Relaxed structures: P4/nmm SnO(001) on Cmc21 SrBi2Ta2O9(100)

2 cells of SnO(001) on 1 of SrBi2Ta2O9(100), with [1-10] along [001]; the film is strained by +3.0% and +2.8% in the plane and −0.7% along its normal. The learned potential PET-MAD placed the film on the substrate, for up to three pairs of terminations. DFT then relaxed up to 6 Å on each side of the interface, with the rest of the substrate held and the rest of the film rigid, and the same atoms of each slab alone.

The interface (8 Bi, 56 O, 20 Sn, 4 Sr and 8 Ta atoms), relaxed in r2SCAN+rVV10:
96
Lattice="5.518 0 0 0 5.5331 0 0 0 61.44" pbc="T T F"
O 1.393 0.342 6.541
O 4.155 5.213 6.541
Bi 2.537 4.596 7.639
Bi 5.297 0.95 7.651
O 2.872 0.779 8.951
O 0.115 4.758 8.952
O 4.294 2.709 10.691
O 1.533 2.82 10.697
Ta 2.834 1.353 10.753
Ta 0.074 4.178 10.752
O 1.445 0.042 11.211
O 4.205 5.49 11.212
Sr 0.034 1.392 12.829
O 2.891 1.611 12.829
O 0.132 3.922 12.829
Sr 2.792 4.141 12.829
O 1.41 0.084 14.542
O 4.169 5.449 14.542
Ta 2.833 1.373 14.93
O 4.364 2.648 14.93
O 1.605 2.885 14.93
Ta 0.073 4.16 14.93
O 2.911 1.032 16.779
O 0.152 4.501 16.779
Bi 5.305 1.216 17.773
Bi 2.546 4.317 17.773
O 1.296 0.055 19.05
O 4.055 2.712 18.985
O 1.296 2.821 18.985
O 4.055 5.478 19.05
Bi 2.546 1.55 20.262
Bi 5.305 3.983 20.262
O 0.152 1.734 21.256
O 2.911 3.799 21.256
O 1.605 0.118 23.105
Ta 0.073 1.393 23.104
Ta 2.833 4.14 23.104
O 4.364 5.415 23.105
O 4.169 2.682 23.493
O 1.41 2.851 23.493
O 0.132 1.156 25.206
Sr 2.792 1.375 25.206
Sr 0.034 4.158 25.206
O 2.891 4.378 25.206
O 4.2 2.729 26.822
O 1.44 2.804 26.822
Ta 0.096 1.417 27.286
Ta 2.855 4.118 27.285
O 1.522 0.036 27.353
O 4.283 5.498 27.354
O 0.049 2.009 29.082
O 2.804 3.53 29.078
Bi 0.523 3.784 30.342
Bi 3.284 1.776 30.386
O 1.549 2.306 31.423
O 4.311 3.296 31.406
Sn 4.273 1.387 33.426
Sn 1.515 4.219 33.412
O 0.12 2.801 34.424
O 2.881 2.813 34.426
O 2.847 0.025 34.628
O 0.085 0.057 34.626
Sn 1.484 1.441 35.63
Sn 4.243 4.171 35.631
Sn 4.274 1.437 38.098
Sn 1.514 4.203 38.098
O 0.135 0.053 39.218
O 2.893 0.052 39.217
O 0.134 2.818 39.217
O 2.894 2.819 39.218
Sn 1.514 1.437 40.334
Sn 4.273 4.204 40.334
Sn 4.274 1.437 42.834
Sn 1.514 4.203 42.834
O 0.135 0.053 43.954
O 2.893 0.052 43.952
O 0.134 2.818 43.952
O 2.894 2.819 43.954
Sn 1.514 1.437 45.07
Sn 4.273 4.204 45.07
Sn 4.274 1.437 47.569
Sn 1.514 4.203 47.569
O 0.135 0.053 48.69
O 2.893 0.052 48.688
O 0.134 2.818 48.688
O 2.894 2.819 48.69
Sn 1.514 1.437 49.806
Sn 4.273 4.204 49.806
Sn 4.281 1.447 52.446
Sn 1.522 4.213 52.446
O 0.141 0.063 53.568
O 2.9 0.062 53.566
O 0.141 2.829 53.566
O 2.9 2.83 53.568
Sn 1.523 1.447 54.689
Sn 4.282 4.213 54.689

The strained slab of P4/nmm SnO(001) alone (20 O and 20 Sn atoms), relaxed in r2SCAN+rVV10:
40
Lattice="5.518 0 0 0 5.5331 0 0 0 34.56" pbc="T T F"
Sn 4.294 1.44 6.621
Sn 1.535 4.207 6.622
O 0.155 0.057 7.741
O 2.913 0.058 7.741
O 0.155 2.822 7.741
O 2.913 2.822 7.741
Sn 1.534 1.44 8.861
Sn 4.293 4.206 8.858
Sn 4.288 1.434 11.427
Sn 1.53 4.2 11.427
O 2.908 0.049 12.546
O 0.15 0.05 12.548
O 0.149 2.816 12.546
O 2.909 2.817 12.548
Sn 1.529 1.434 13.664
Sn 4.288 4.201 13.664
Sn 4.288 1.434 16.163
Sn 1.53 4.2 16.163
O 2.908 0.049 17.282
O 0.15 0.05 17.283
O 0.149 2.816 17.282
O 2.909 2.817 17.283
Sn 1.529 1.434 18.399
Sn 4.288 4.201 18.399
Sn 4.288 1.434 20.899
Sn 1.53 4.2 20.899
O 2.908 0.049 22.018
O 0.15 0.05 22.019
O 0.149 2.816 22.018
O 2.909 2.817 22.019
Sn 1.529 1.434 23.135
Sn 4.288 4.201 23.135
Sn 4.296 1.444 25.776
Sn 1.537 4.211 25.776
O 0.156 0.06 26.898
O 2.915 0.059 26.895
O 0.156 2.826 26.895
O 2.915 2.827 26.898
Sn 1.538 1.444 28.018
Sn 4.297 4.211 28.018
